Relaxed structures from a DFT study of one NH3 molecule in organosilicate glass (SiCOH) with one methyl group to each Si (modelled as Si22C22O33H66)

They can include metastable forms, forms that only their symmetry keeps from distorting, and reference structures, such as a clean host or a free molecule. Many lattices were held, and may come from another functional. Learned potentials proposed many of the starting structures, and made any amorphous part.

A cell of the film with one added NH3 (22 C, 69 H, 1 N, 33 O and 22 Si atoms), relaxed in r2SCAN+rVV10:
147
Lattice="11.8319 -0.1017 0.5703 -0.1065 12.2159 -0.0664 0.5727 -0.072 11.2829" pbc="T T T"
H 1.621 7.836 0.226
H 2.659 6.396 0.333
H 5.963 5.152 0.366
Si 1.69 0.936 0.492
H 8.961 2.85 0.486
O 5.214 1.798 0.682
O 11.672 5.112 0.731
H 4.798 6.388 0.835
H 11.327 1.876 0.88
H 8.351 4.453 0.899
C 1.944 7.019 0.877
O 1.106 11.673 0.909
H 9.119 0.72 0.999
Si 7.329 11.187 1.113
C 5.327 5.495 1.185
H 9.784 11.384 1.298
H 4.585 4.718 1.404
Si 0.51 6.006 1.42
O 7.324 9.612 1.517
C 8.919 12.017 1.521
H 2.463 7.442 1.742
O 2.126 1.807 1.798
Si 8.261 8.313 1.751
H 3.254 9.708 1.789
O 0.041 9.495 1.894
O 6.066 11.904 1.882
Si 5.673 1.222 2.124
Si 1.056 10.717 2.228
O 7.386 7.082 2.281
O 0.996 4.892 2.498
H 9.053 0.067 2.647
H 9.789 3.427 2.647
O 6.874 2.118 2.688
Si 6.308 5.937 2.675
O 11.205 6.837 2.683
C 2.754 10.147 2.659
O 9.365 8.695 2.884
H 3.374 10.985 3.001
O 4.386 1.293 3.123
Si 2.913 1.976 3.193
O 7.093 4.683 3.323
Si 10.911 8.329 3.251
O 3.037 3.556 3.531
H 2.739 9.403 3.464
H 5.571 9.612 3.452
O 0.4 11.55 3.484
C 9.408 3.08 3.611
Si 7.563 3.177 3.734
H 9.751 2.052 3.771
Si 1.917 4.722 3.821
O 5.341 6.556 3.824
O 2.735 6.103 4.102
H 6.918 8.905 4.346
H 8.712 10.529 4.257
O 2.068 1.29 4.38
H 9.86 3.715 4.383
C 6.099 9.628 4.407
H 6.52 10.631 4.532
H 10.022 11.453 4.518
H 0.458 8.379 4.7
N 9.024 11.384 4.716
Si 1.03 0.136 4.871
Si 4.114 6.515 4.876
C 11.217 8.383 5.066
C 0.85 4.285 5.256
C 6.981 2.742 5.438
O 3.922 8.031 5.436
H 5.896 2.596 5.46
H 10.883 9.323 5.514
H 11.998 3.374 5.559
H 0.25 5.149 5.565
H 10.699 7.564 5.572
H 7.447 1.797 5.747
H 8.929 11.227 5.718
H 10.746 1.328 5.76
Si 4.992 9.219 5.802
O 1.711 11.337 5.79
H 4.518 4.303 5.869
H 4.003 1.294 6.048
H 1.442 3.956 6.116
H 7.237 3.507 6.177
C 4.43 5.325 6.25
H 8.384 7.57 6.252
O 4.166 10.521 6.264
C 11.46 0.775 6.377
H 7.392 6.121 6.396
H 9.152 5.982 6.457
H 5.354 5.562 6.788
C 8.302 6.605 6.762
H 10.909 -0.008 6.91
Si 2.957 11.423 6.862
C 3.69 0.945 7.035
H 3.614 5.344 6.978
H 11.858 1.462 7.133
O 5.896 8.711 7.063
H 7.137 11.522 7.075
H 2.934 1.641 7.42
H 9.517 3.133 7.525
H 4.56 0.977 7.695
H 1.632 5.693 7.91
H 8.362 10.497 7.852
C 7.774 11.417 7.961
H 8.566 0.052 8.058
H 8.16 2.412 8.408
H 1.964 9.749 8.371
C 9.183 2.793 8.512
H 3.372 7.898 8.496
C 2.397 10.748 8.485
Si 8.305 6.814 8.596
H 1.76 4.109 8.691
Si 5.755 8.534 8.675
H 9.825 1.956 8.811
H 4.355 3.029 8.753
C 1.701 5.186 8.878
H 1.633 11.389 8.935
O 9.651 7.624 9.016
H 4.399 6.572 9.066
C 4.22 7.648 9.139
O 7.039 7.665 9.151
H 11.446 9.984 9.172
H 3.231 10.688 9.192
O 8.264 5.363 9.332
H 2.627 5.503 9.359
O 5.779 9.997 9.394
Si 6.729 11.317 9.473
O 5.896 0.424 9.647
H 5.827 3.559 9.584
C 4.846 3.088 9.726
Si 9.266 4.144 9.773
O 10.796 4.716 9.8
H 3.944 7.878 10.169
C 10.981 9.835 10.152
H 10.097 10.481 10.204
Si 10.487 8.078 10.336
H 4.259 3.756 10.368
O 11.796 7.109 10.439
H 1.217 2.671 10.498
Si 12.05 5.494 10.454
H 12.332 0.995 10.644
Si 5.024 1.452 10.552
O 3.583 0.738 10.829
O 7.665 11.226 10.791
C 0.889 1.707 10.897
H 11.694 10.149 10.921
H 7.823 3.149 11.535
C 8.833 3.561 11.461
O 9.567 7.824 11.657

A cell of the film with one added NH3 (22 C, 69 H, 1 N, 33 O and 22 Si atoms), relaxed in r2SCAN+rVV10:
147
Lattice="11.8319 -0.1017 0.5703 -0.1065 12.2159 -0.0664 0.5727 -0.072 11.2829" pbc="T T T"
H 1.691 7.694 0.146
Si 1.727 0.78 0.333
H 2.694 6.229 0.275
H 6.24 4.903 0.43
H 5.121 6.264 0.47
O 8.772 7.9 0.474
H 8.511 3.953 0.643
O 5.191 1.591 0.653
H 11.322 1.613 0.712
O 1.184 11.499 0.733
C 1.971 6.863 0.8
C 5.479 5.399 1.039
H 4.641 4.704 1.174
Si 0.479 5.886 1.25
Si 7.237 11.045 1.415
H 9 0.632 1.631
O 2.128 1.662 1.644
H 9.704 11.266 1.578
H 2.473 7.275 1.68
O 0.051 9.341 1.69
H 3.273 9.482 1.756
Si 8.186 8.217 1.947
O 7.172 9.483 1.87
C 8.829 11.818 1.933
Si 1.073 10.556 2.058
O 5.988 11.835 2.115
Si 5.593 1.162 2.155
O 0.841 4.755 2.359
O 11.135 6.723 2.438
O 7.4 6.932 2.501
O 6.785 2.138 2.621
C 2.74 9.975 2.575
H 9.392 4.09 2.708
Si 6.145 5.912 2.674
H 3.359 10.817 2.909
O 9.395 8.592 2.969
H 8.886 11.849 3.028
O 4.299 1.295 3.126
Si 2.789 1.887 3.099
Si 10.97 8.189 3.119
H 9.68 2.455 3.316
O 0.358 11.387 3.264
O 2.852 3.467 3.441
H 2.674 9.276 3.416
C 9.171 3.4 3.529
O 6.634 4.636 3.547
O 5.006 6.674 3.546
Si 1.716 4.612 3.72
Si 7.345 3.184 3.755
O 2.499 6.005 4.031
H 5.789 9.541 3.963
O 1.897 1.178 4.236
H 9.622 3.83 4.431
H 0.692 7.85 4.375
Si 0.743 0.091 4.64
Si 3.904 6.473 4.723
C 11.504 8.147 4.88
H 10.538 1.378 4.988
H 6.762 8.551 5.049
C 6.071 9.399 5.01
C 0.627 4.189 5.142
H 11.509 9.14 5.338
H 6.598 10.303 5.336
H 5.824 2.126 5.367
C 6.851 2.505 5.407
O 3.639 7.927 5.395
H 11.795 3.254 5.474
H 10.853 7.495 5.47
H 9.027 9.56 5.465
H 4.605 4.267 5.564
H 7.502 1.67 5.694
C 11.004 0.752 5.753
O 1.222 11.423 5.803
H 10.31 -0.058 6.017
H 1.214 3.911 6.025
H 11.84 4.952 5.978
C 4.441 5.257 5.999
Si 4.553 9.136 6.009
O 3.683 10.495 5.958
H 3.55 1.366 6.17
H 6.903 3.26 6.195
H 8.373 7.37 6.188
H 7.765 5.721 6.411
N 9.174 9.998 6.373
H 5.372 5.581 6.477
H 11.171 1.363 6.644
H 9.489 6.066 6.61
H 3.686 5.173 6.787
C 8.482 6.46 6.786
Si 2.556 11.365 6.757
H 9.799 9.388 6.899
H 8.284 9.976 6.871
C 3.359 0.841 7.11
H 9.383 3.812 7.083
H 4.311 0.733 7.64
O 4.867 8.745 7.562
H 2.695 1.458 7.725
H 1.531 6.031 7.682
H 8.463 0.424 7.844
H 9.934 2.372 7.939
H 8.212 2.735 7.861
C 9.204 3.182 7.96
H 1.75 9.519 8.204
C 2.139 10.534 8.35
H 4.68 2.791 8.571
H 2.103 4.618 8.587
Si 8.22 6.805 8.583
H 9.447 11.528 8.584
C 1.735 5.646 8.687
O 6.824 10.092 8.719
C 8.741 0.021 8.82
O 6.751 7.438 8.833
Si 5.845 8.787 8.851
H 1.399 11.103 8.919
H 3.036 10.466 8.972
H 2.538 6.252 9.117
O 9.358 7.847 9.113
H 9.118 0.84 9.438
H 11.239 10.097 9.4
Si 9.356 4.159 9.513
O 10.893 4.717 9.544
O 8.318 5.43 9.453
C 5.022 2.883 9.605
H 6.003 3.37 9.597
Si 7.208 11.428 9.567
O 6.01 0.191 9.658
H 0.567 0.93 9.88
H 4.337 3.558 10.131
Si 12.034 5.594 10.278
H 1.183 2.522 10.386
O 11.538 7.136 10.442
Si 10.257 8.139 10.444
C 4.915 8.876 10.434
C 10.857 9.87 10.4
Si 5.099 1.26 10.474
H 4.154 8.096 10.497
H 4.417 9.844 10.562
H 10.055 10.577 10.619
O 3.622 0.597 10.667
C 0.907 1.522 10.736
H 8.026 2.746 11.082
C 9.017 3.21 11.062
H 11.669 10.024 11.118
O 7.598 11.015 11.089
H 9.768 2.425 11.203
H 5.608 8.743 11.274
O 12.294 4.976 11.772

A cell of the film with one added NH3 (22 C, 69 H, 1 N, 33 O and 22 Si atoms), relaxed in r2SCAN+rVV10:
147
Lattice="11.8319 -0.1017 0.5703 -0.1065 12.2159 -0.0664 0.5727 -0.072 11.2829" pbc="T T T"
H 1.694 7.688 0.25
Si 1.62 0.983 0.512
H 2.631 6.201 0.533
O 5.006 1.825 0.727
H 4.868 6.425 0.712
H 8.322 4.178 0.788
O 11.583 5.102 0.834
O 1.405 11.613 0.803
C 5.464 5.567 1.039
C 1.927 6.909 0.981
H 4.793 4.71 1.169
Si 7.214 11.253 1.219
H 11.135 1.418 1.386
O 7.164 9.643 1.446
H 9.655 11.472 1.44
Si 0.412 6.018 1.518
H 8.933 0.809 1.749
Si 8.179 8.396 1.678
O 0.121 9.508 1.742
H 3.399 9.5 1.713
O 2.068 1.813 1.837
H 2.426 7.37 1.838
O 5.912 11.945 1.948
C 8.778 11.952 1.885
Si 1.238 10.639 2.099
Si 5.524 1.272 2.158
O 7.386 7.181 2.361
H 9.73 3.398 2.466
Si 6.32 5.984 2.611
C 2.88 9.951 2.565
O 6.759 2.17 2.652
O 0.803 4.942 2.672
O 11.127 6.929 2.687
O 9.374 8.882 2.663
H 3.517 10.762 2.939
H 8.835 11.803 2.97
Si 10.88 8.475 3.126
O 4.282 1.363 3.211
O 7.12 4.729 3.241
Si 2.798 2.034 3.252
O 0.625 11.505 3.334
C 9.379 3.071 3.449
H 2.8 9.205 3.364
H 9.73 2.047 3.611
Si 7.543 3.214 3.647
O 2.916 3.619 3.565
H 5.759 9.718 3.576
O 5.254 6.493 3.721
Si 1.813 4.778 3.929
H 9.87 3.714 4.19
O 2.66 6.149 4.172
O 1.911 1.397 4.441
H 6.963 8.747 4.428
C 6.249 9.568 4.54
H 0.288 8.7 4.678
Si 0.967 0.103 4.783
H 6.811 10.479 4.777
Si 4.109 6.481 4.86
C 11.067 8.659 4.948
H 10.679 9.62 5.297
H 10.674 1.249 5.383
C 7.031 2.821 5.383
C 0.827 4.366 5.43
H 5.948 2.697 5.462
H 10.524 7.866 5.47
O 4.026 7.976 5.477
H 7.493 1.879 5.707
H 4.31 1.088 5.769
H 12.055 3.364 5.847
H 4.42 4.228 5.821
O 1.675 11.428 5.792
Si 5.03 9.207 5.859
C 11.159 0.499 6.014
H 10.389 11.845 5.997
H 7.339 3.6 6.088
O 4.11 10.492 6.143
H 11.985 5.093 6.246
C 4.437 5.253 6.202
H 8.294 7.624 6.239
H 1.476 4.201 6.295
H 7.378 6.127 6.401
H 9.143 6.071 6.364
H 5.404 5.417 6.687
C 8.283 6.645 6.729
C 3.933 0.935 6.785
Si 2.993 11.494 6.771
H 11.261 0.896 7.027
H 3.31 1.793 7.047
H 3.669 5.336 6.978
H 1.279 2.276 7.233
O 5.85 8.814 7.209
H 7.078 11.65 7.185
H 9.686 3.316 7.341
H 4.796 0.917 7.461
H 8.344 10.657 7.923
H 8.51 0.204 8.145
N 0.9 1.965 8.125
H 8.289 2.535 8.097
H 1.737 5.774 8.095
C 7.732 11.557 8.059
C 9.31 2.888 8.278
H 2.045 9.9 8.358
C 2.478 10.904 8.442
H 9.932 2.018 8.518
H 4.601 3.075 8.614
Si 8.358 6.834 8.563
H 1.692 1.823 8.753
Si 5.812 8.571 8.813
O 9.703 7.671 8.94
H 3.382 8.114 8.927
H 1.71 11.556 8.868
H 2.01 4.256 8.975
H 4.379 6.648 9.024
H 12.196 2.647 9.066
C 1.79 5.321 9.091
H 3.317 10.863 9.144
O 7.091 7.64 9.17
O 8.386 5.381 9.296
C 4.3 7.692 9.343
H 11.499 10.042 9.3
H 6.074 3.492 9.501
C 5.037 3.156 9.614
H 2.62 5.787 9.623
O 5.925 9.994 9.593
Si 6.724 11.41 9.592
O 5.727 0.388 9.743
Si 9.345 4.108 9.663
O 10.892 4.631 9.817
H 4.498 3.941 10.155
C 10.982 9.848 10.245
Si 10.433 8.099 10.333
H 10.118 10.521 10.292
H 4.217 7.707 10.432
Si 4.926 1.561 10.529
O 11.7 7.095 10.54
Si 12.043 5.501 10.552
O 3.358 1.123 10.671
O 7.682 11.491 10.905
H 11.976 0.893 10.976
H 0.607 2.614 11.003
H 11.667 10.099 11.063
C 0.562 1.549 11.252
H 7.782 3.002 11.252
C 8.812 3.37 11.263
H 9.466 2.526 11.512
H 6.745 5.266 11.519
O 9.375 7.843 11.549

A cell of the film with one added NH3 (22 C, 69 H, 1 N, 33 O and 22 Si atoms), relaxed in r2SCAN+rVV10:
147
Lattice="11.8319 -0.1017 0.5703 -0.1065 12.2159 -0.0664 0.5727 -0.072 11.2829" pbc="T T T"
C -0.013 1.789 0.004
H 1.738 7.816 0.3
Si 1.568 1.046 0.55
H 8.552 3.739 0.526
H 2.705 6.344 0.558
H 4.924 6.3 0.597
O 5.027 1.865 0.659
O 1.272 11.655 0.714
O 11.67 5.214 0.816
H 5.033 4.553 0.912
C 5.608 5.483 0.852
C 1.983 7.027 1.017
Si 7.241 11.28 1.207
H 11.073 1.513 1.355
Si 0.49 6.084 1.53
O 7.136 9.686 1.494
H 9.678 11.455 1.47
H 8.986 0.811 1.748
Si 8.123 8.417 1.693
O 0.044 9.544 1.721
H 3.309 9.674 1.73
O 2.054 1.733 1.944
H 2.47 7.485 1.881
O 5.923 11.98 1.881
C 8.804 11.958 1.894
Si 1.11 10.731 2.048
Si 5.566 1.314 2.086
Si 6.452 5.845 2.445
O 7.254 7.248 2.355
O 6.842 2.18 2.528
H 9.924 3.03 2.647
O 0.91 4.948 2.616
C 2.763 10.11 2.573
O 9.331 8.829 2.69
O 7.534 4.704 2.839
O 11.187 6.942 2.757
H 3.376 10.932 2.963
H 8.84 11.819 2.98
Si 10.854 8.486 3.141
O 4.372 1.418 3.18
O 0.434 11.655 3.214
Si 2.847 1.953 3.327
H 2.698 9.356 3.364
Si 7.629 3.225 3.518
C 9.434 2.84 3.608
O 2.877 3.528 3.694
O 5.392 5.915 3.669
H 9.641 1.81 3.906
Si 1.868 4.794 3.916
O 2.792 6.127 4.081
H 6.237 10.499 4.138
H 9.902 3.511 4.34
O 2.106 1.167 4.534
Si 0.955 0.015 4.744
Si 4.274 6.42 4.715
H 0.243 8.838 4.69
H 7.267 9.177 4.703
O 4.409 8.026 4.891
H 5.697 3.289 5.026
C 11.024 8.729 4.955
C 6.545 9.935 5.024
C 6.773 3.144 5.159
H 10.583 9.677 5.279
C 0.835 4.559 5.419
H 10.523 7.922 5.496
O 1.473 11.019 5.541
H 6.922 2.158 5.615
H 10.917 1.482 5.675
H 7.05 10.622 5.713
Si 5.071 9.185 5.825
H 12.067 3.543 5.927
H 7.137 3.901 5.859
H 11.986 5.307 6.118
O 3.957 10.335 6.082
H 10.39 12.042 6.061
C 11.297 0.574 6.151
H 4.152 4.489 6.249
H 8.29 7.647 6.239
H 1.96 8.034 6.244
H 1.458 4.49 6.315
C 4.411 5.55 6.338
H 9.246 6.162 6.346
H 7.48 6.089 6.391
C 8.349 6.666 6.721
Si 2.442 10.411 6.702
H 5.414 5.616 6.767
H 10.08 4.027 7.09
H 3.726 6.009 7.057
C 1.841 8.702 7.106
H 11.531 0.806 7.196
H 1.702 2.343 7.2
O 5.428 8.477 7.253
H 8.632 3.071 7.422
H 0.782 8.693 7.388
H 7.394 0.571 7.463
H 10.232 2.434 7.835
C 9.62 3.338 7.806
H 3.104 0.263 7.911
H 2.411 8.278 7.94
H 1.766 5.846 8.05
H 8.906 -0.063 8.139
N 1.152 2.264 8.055
C 2.487 11.557 8.145
H 0.728 3.175 8.229
C 7.954 0.414 8.391
H 4.641 2.628 8.381
H 1.49 11.832 8.5
Si 8.385 6.863 8.556
H 8.182 1.391 8.821
H 1.806 2.08 8.814
Si 5.938 8.699 8.778
O 9.648 7.821 8.944
O 6.659 10.151 8.859
H 3.05 11.148 8.989
H 6.21 3.002 9.103
C 1.905 5.598 9.106
O 7.013 7.531 9.101
H 2.327 4.591 9.168
C 5.152 2.832 9.329
O 8.531 5.445 9.336
H 11.539 10.106 9.391
Si 9.538 4.159 9.459
H 2.635 6.3 9.516
Si 6.901 11.607 9.515
H 4.752 3.768 9.733
O 11.058 4.688 9.779
O 5.56 0.061 9.936
H 3.809 9.321 9.899
H 4.141 7.58 9.989
C 4.596 8.573 10.024
C 10.97 9.931 10.31
H 10.13 10.633 10.319
Si 10.383 8.192 10.352
Si 4.906 1.438 10.508
Si 12.122 5.634 10.546
O 11.652 7.191 10.542
O 3.312 1.206 10.724
H 7.914 2.85 10.825
H 12.028 1.157 10.931
H 9.557 2.187 10.937
C 8.976 3.113 10.874
O 7.765 11.464 10.885
H 5.025 8.699 11.026
H 0.637 2.799 11.143
H 11.629 10.154 11.156
H 6.902 5.322 11.316
O 9.314 7.896 11.55

A cell of the film (22 C, 66 H, 33 O and 22 Si atoms), relaxed in r2SCAN+rVV10:
143
Lattice="11.8319 -0.1017 0.5703 -0.1065 12.2159 -0.0664 0.5727 -0.072 11.2829" pbc="T T T"
H 1.638 7.699 0.247
H 6.017 5.239 0.299
Si 1.712 0.915 0.404
H 2.606 6.227 0.473
O 5.181 1.811 0.682
H 11.247 1.612 0.797
H 8.305 4.32 0.845
O 11.593 5.077 0.814
H 4.763 6.372 0.802
O 1.227 11.613 0.787
C 1.904 6.912 0.958
C 5.349 5.506 1.123
Si 7.29 11.205 1.184
H 4.662 4.672 1.302
O 7.207 9.599 1.427
H 9.739 11.426 1.388
Si 0.418 5.984 1.506
H 9.019 0.762 1.712
O 2.101 1.792 1.723
Si 8.19 8.333 1.681
H 3.312 9.584 1.705
H 2.418 7.366 1.809
O 0.063 9.466 1.755
C 8.863 11.902 1.84
O 5.997 11.907 1.914
Si 5.612 1.232 2.131
Si 1.123 10.652 2.099
O 7.354 7.116 2.302
H 9.73 3.433 2.571
O 0.835 4.898 2.642
Si 6.283 5.947 2.641
C 2.796 10.035 2.56
O 6.822 2.114 2.707
O 11.124 6.868 2.708
O 9.34 8.79 2.73
H 3.422 10.864 2.914
H 8.928 11.749 2.923
O 4.317 1.313 3.114
Si 2.838 1.988 3.144
Si 10.861 8.406 3.159
O 7.089 4.696 3.271
O 0.471 11.496 3.337
H 2.749 9.298 3.369
C 9.378 3.081 3.546
O 2.961 3.568 3.482
H 5.838 9.732 3.589
H 9.733 2.054 3.68
Si 7.537 3.196 3.71
O 5.28 6.511 3.784
Si 1.856 4.715 3.888
O 2.68 6.1 4.143
O 1.963 1.318 4.32
H 9.862 3.709 4.304
H 6.951 8.675 4.464
C 6.286 9.537 4.567
Si 0.968 0.098 4.748
H 0.318 8.692 4.679
H 6.892 10.409 4.837
Si 4.081 6.533 4.867
C 11.087 8.596 4.977
H 10.659 9.537 5.336
C 6.96 2.821 5.43
C 0.898 4.236 5.387
O 3.928 8.073 5.372
H 10.681 1.274 5.479
H 5.872 2.701 5.454
H 10.601 7.777 5.514
H 12.042 3.316 5.725
O 1.657 11.362 5.725
H 7.4 1.881 5.787
H 0.308 5.085 5.751
Si 4.985 9.241 5.823
H 3.898 1.401 6.042
H 4.446 4.36 5.972
C 11.277 0.629 6.131
H 7.232 3.607 6.142
O 4.162 10.608 6.062
H 1.553 3.903 6.198
H 8.35 7.644 6.227
C 4.41 5.407 6.291
H 9.145 6.066 6.366
H 7.383 6.178 6.38
H 10.538 12.008 6.38
C 8.3 6.668 6.72
Si 2.941 11.441 6.748
H 5.358 5.638 6.786
C 3.625 0.972 7.01
H 11.535 1.204 7.028
H 3.62 5.501 7.043
H 7.279 11.542 7.127
O 5.68 8.763 7.214
H 9.579 3.248 7.426
H 2.86 1.612 7.467
H 4.512 0.985 7.65
H 8.476 10.515 7.937
H 1.636 5.686 8.018
C 7.901 11.445 8.024
H 8.711 0.065 8.108
H 2.062 9.66 8.208
H 8.223 2.46 8.253
C 9.233 2.859 8.391
C 2.459 10.671 8.356
Si 8.357 6.855 8.554
H 9.889 2.027 8.67
H 4.461 3.075 8.697
H 1.846 4.136 8.845
Si 5.788 8.6 8.823
H 1.684 11.259 8.857
C 1.719 5.212 9.002
O 9.734 7.625 8.955
H 3.313 10.619 9.04
O 7.129 7.743 9.126
H 3.397 8.01 9.137
O 8.295 5.4 9.285
H 11.484 10.004 9.266
H 4.491 6.63 9.383
H 2.616 5.598 9.487
C 4.363 7.706 9.546
O 5.911 10.069 9.517
Si 6.839 11.405 9.528
O 5.969 0.492 9.628
H 5.91 3.607 9.565
C 4.924 3.143 9.685
Si 9.269 4.152 9.713
O 10.803 4.703 9.83
H 0.563 1.041 9.944
C 10.993 9.825 10.227
H 4.32 3.821 10.298
Si 10.475 8.067 10.338
H 10.121 10.486 10.285
Si 5.056 1.503 10.511
H 1.071 2.639 10.539
Si 12.029 5.479 10.535
O 11.768 7.093 10.53
H 4.34 7.879 10.625
O 3.595 0.809 10.719
C 0.85 1.61 10.835
O 7.766 11.421 10.866
H 11.694 10.094 11.024
H 7.743 3.107 11.384
C 8.77 3.481 11.353
H 9.434 2.649 11.616
O 9.442 7.796 11.572
